Relaxed surfaces of HfTi4N5 (I4/m)

Miller indices refer to the conventional cell with roughly a = 6.8 Å, c = 4.3 Å. A slab's termination, or an adsorbate's site, needn't be the most stable one. Unless it was free, the lattice is the bulk crystal's, which may come from another functional.

A (001) slab with CO added as an adsorbate (CHf4N20OTi16), relaxed in RPBE with the first 20 atoms held:
42
Lattice="6.8727 0 0 0 6.8727 0 0 0 21.531" pbc="T T F"
N 4.772 0.696 6.219
N 0.696 2.101 6.219
N 3.436 3.436 6.213
N 6.177 4.772 6.219
N 2.101 6.177 6.219
Hf 0 0 6.278
Ti 2.8 1.382 6.419
Ti 5.491 2.8 6.419
Ti 1.382 4.073 6.419
Ti 4.073 5.491 6.419
N 0 0 8.337
N 2.732 1.346 8.412
N 5.526 2.732 8.412
N 1.346 4.141 8.412
N 4.141 5.526 8.412
Ti 4.783 0.667 8.481
Ti 0.667 2.089 8.481
Hf 3.436 3.436 8.481
Ti 6.205 4.783 8.481
Ti 2.089 6.205 8.481
Hf 0 0 10.549
N 4.781 0.696 10.621
Ti 2.779 1.378 10.582
N 0.696 2.091 10.621
Ti 5.494 2.779 10.582
Ti 1.378 4.093 10.581
N 6.176 4.781 10.621
Ti 4.094 5.495 10.581
N 2.091 6.176 10.621
N 3.436 3.437 10.673
Ti 4.816 0.631 12.618
Ti 0.63 2.057 12.618
Ti 6.241 4.816 12.618
Ti 2.057 6.242 12.618
N 0 0 12.815
N 2.739 1.32 12.79
N 5.552 2.74 12.791
N 1.32 4.133 12.791
N 4.132 5.552 12.792
Hf 3.436 3.435 12.874
C 3.446 3.399 15.231
O 3.456 3.365 16.388

A (001) slab with CO added as an adsorbate (CHf4N20OTi16), relaxed in RPBE with the first 20 atoms held:
42
Lattice="6.8727 0 0 0 6.8727 0 0 0 21.531" pbc="T T F"
N 4.772 0.696 6.219
N 0.696 2.101 6.219
N 3.436 3.436 6.213
N 6.177 4.772 6.219
N 2.101 6.177 6.219
Hf 0 0 6.278
Ti 2.8 1.382 6.419
Ti 5.491 2.8 6.419
Ti 1.382 4.073 6.419
Ti 4.073 5.491 6.419
N 0 0 8.337
N 2.732 1.346 8.412
N 5.526 2.732 8.412
N 1.346 4.141 8.412
N 4.141 5.526 8.412
Ti 4.783 0.667 8.481
Ti 0.667 2.089 8.481
Hf 3.436 3.436 8.481
Ti 6.205 4.783 8.481
Ti 2.089 6.205 8.481
Ti 5.523 2.764 10.548
N 4.787 0.702 10.623
Ti 2.756 1.317 10.583
N 0.703 2.096 10.624
Ti 1.367 4.135 10.585
N 6.17 4.779 10.622
Ti 4.077 5.541 10.582
N 2.091 6.17 10.6
Hf 0.024 6.862 10.57
N 3.44 3.433 10.693
Ti 4.833 0.631 12.621
Ti 0.638 2.08 12.62
Ti 6.217 4.809 12.617
N 6.833 0.011 12.809
N 2.749 1.36 12.793
N 5.539 2.748 12.811
Hf 3.443 3.432 12.759
N 1.325 4.098 12.784
N 4.167 5.534 12.781
Ti 2.036 6.226 12.777
C 2.013 6.188 14.935
O 1.996 6.168 16.094
